Relaxed crystal structures

NiSi (Pnma), relaxed in r2SCAN+rVV10:
{"group": "Pnma", "cell": {"a": 5.093, "b": 3.349, "c": 5.54}, "sites": [["Ni", "4c", 0.0082, 0.25, 0.1883], ["Si", "4c", 0.1784, 0.25, 0.5846]]}

LuTc2 (P63/mmc), relaxed in r2SCAN+rVV10:
{"group": "P6_3/mmc", "cell": {"a": 5.269, "c": 8.711}, "sites": [["Lu", "4f", "1/3", "2/3", 0.0628], ["Tc", "2a", 0, 0, 0], ["Tc", "6h", 0.8284, 0.6568, 0.25]]}

MgB (R-3m), relaxed in r2SCAN+rVV10:
{"group": "R-3m", "cell": {"a": 3.12, "c": 17.9}, "sites": [["Mg", "6c", 0, 0, 0.0927], ["B", "6c", 0, 0, 0.3331]]}

Y5Si3 (P63/mcm), relaxed in r2SCAN+rVV10:
{"group": "P6_3/mcm", "cell": {"a": 8.438, "c": 6.371}, "sites": [["Y", "4d", "1/3", "2/3", 0], ["Y", "6g", 0.2434, 0, 0.25], ["Si", "6g", 0.6061, 0, 0.25]]}

Nb2Si (I4/mcm), relaxed in r2SCAN+rVV10:
{"group": "I4/mcm", "cell": {"a": 6.174, "c": 5.099}, "sites": [["Nb", "8h", 0.1635, 0.6635, 0], ["Si", "4a", 0, 0, 0.25]]}

Tc (P63/mmc), relaxed in r2SCAN+rVV10:
{"group": "P6_3/mmc", "cell": {"a": 2.73, "c": 4.371}, "sites": [["Tc", "2c", "1/3", "2/3", 0.25]]}

Lu (P63/mmc), relaxed in r2SCAN+rVV10:
{"group": "P6_3/mmc", "cell": {"a": 3.456, "c": 5.568}, "sites": [["Lu", "2c", "1/3", "2/3", 0.25]]}

Nb2Si (I4/mcm), relaxed in PBEsol:
{"group": "I4/mcm", "cell": {"a": 6.134, "c": 5.098}, "sites": [["Nb", "8h", 0.1628, 0.6628, 0], ["Si", "4a", 0, 0, 0.25]]}
